Relaxed crystal structures

KCuCO3 (P21/m), relaxed in r2SCAN+rVV10:
{"group": "P2_1/m", "cell": {"a": 3.371, "b": 5.336, "c": 9.101, "beta": 101.24}, "sites": [["K", "2e", 0.8321, 0.75, 0.3662], ["Cu", "2a", 0, 0, 0], ["C", "2e", 0.3538, 0.25, 0.2633], ["O", "2e", 0.5621, 0.25, 0.3943], ["O", "4f", 0.2469, 0.0377, 0.1968]]}

NaCuCO3 (P21/m), relaxed in r2SCAN+rVV10:
{"group": "P2_1/m", "cell": {"a": 3.136, "b": 5.149, "c": 8.412, "beta": 101.37}, "sites": [["Na", "2e", 0.7974, 0.75, 0.3651], ["Cu", "2a", 0, 0, 0], ["C", "2e", 0.38, 0.25, 0.2868], ["O", "2e", 0.6287, 0.25, 0.423], ["O", "4f", 0.2518, 0.03, 0.2164]]}

LiCuCO3 (Cmcm), relaxed in r2SCAN+rVV10:
{"group": "Cmcm", "cell": {"a": 3.108, "b": 15.934, "c": 5.212}, "sites": [["Li", "4c", 0, 0.1959, 0.25], ["Cu", "4a", 0, 0, 0], ["C", "4c", 0, 0.8453, 0.25], ["O", "4c", 0, 0.7661, 0.25], ["O", "8f", 0, 0.1148, 0.5333]]}

CaCuBO3 (P21/m), relaxed in r2SCAN+rVV10:
{"group": "P2_1/m", "cell": {"a": 3.256, "b": 5.209, "c": 8.328, "beta": 102.1}, "sites": [["Ca", "2e", 0.7675, 0.75, 0.3522], ["Cu", "2a", 0, 0, 0], ["B", "2e", 0.357, 0.25, 0.2936], ["O", "2e", 0.6483, 0.25, 0.4376], ["O", "4f", 0.2133, 0.0179, 0.2223]]}

CuMgBO3 (P21/m), relaxed in r2SCAN+rVV10:
{"group": "P2_1/m", "cell": {"a": 2.885, "b": 5.096, "c": 8.124, "beta": 103.13}, "sites": [["Mg", "2e", 0.7524, 0.75, 0.3512], ["Cu", "2a", 0, 0, 0], ["B", "2e", 0.3517, 0.25, 0.311], ["O", "2e", 0.6621, 0.25, 0.4631], ["O", "4f", 0.2046, 0.0112, 0.2333]]}

NaCuCO3 (P21/m), relaxed in r2SCAN:
{"group": "P2_1/m", "cell": {"a": 3.187, "b": 5.189, "c": 8.478, "beta": 102.32}, "sites": [["Na", "2e", 0.7933, 0.75, 0.3658], ["Cu", "2a", 0, 0, 0], ["C", "2e", 0.3795, 0.25, 0.2864], ["O", "2e", 0.6273, 0.25, 0.4227], ["O", "4f", 0.2514, 0.0316, 0.2161]]}

NaCuCO3 (Ibca), relaxed in r2SCAN+rVV10:
{"group": "Ibca", "cell": {"a": 5.58, "b": 4.959, "c": 19.099}, "sites": [["Na", "8e", 0, 0.25, 0.4368], ["Cu", "8c", 0.1037, 0, 0.25], ["C", "8e", 0, 0.25, 0.1223], ["O", "8e", 0, 0.25, 0.0554], ["O", "16f", 0.1057, 0.055, 0.1544]]}

NaCuCO3 (Pnma), relaxed in r2SCAN+rVV10:
{"group": "Pnma", "cell": {"a": 16.796, "b": 5.109, "c": 3.175}, "sites": [["Na", "4c", 0.1769, 0.75, 0.6025], ["Cu", "4a", 0, 0, 0], ["C", "4c", 0.1401, 0.25, 0.2399], ["O", "4c", 0.2054, 0.25, 0.43], ["O", "8d", 0.106, 0.0284, 0.1429]]}
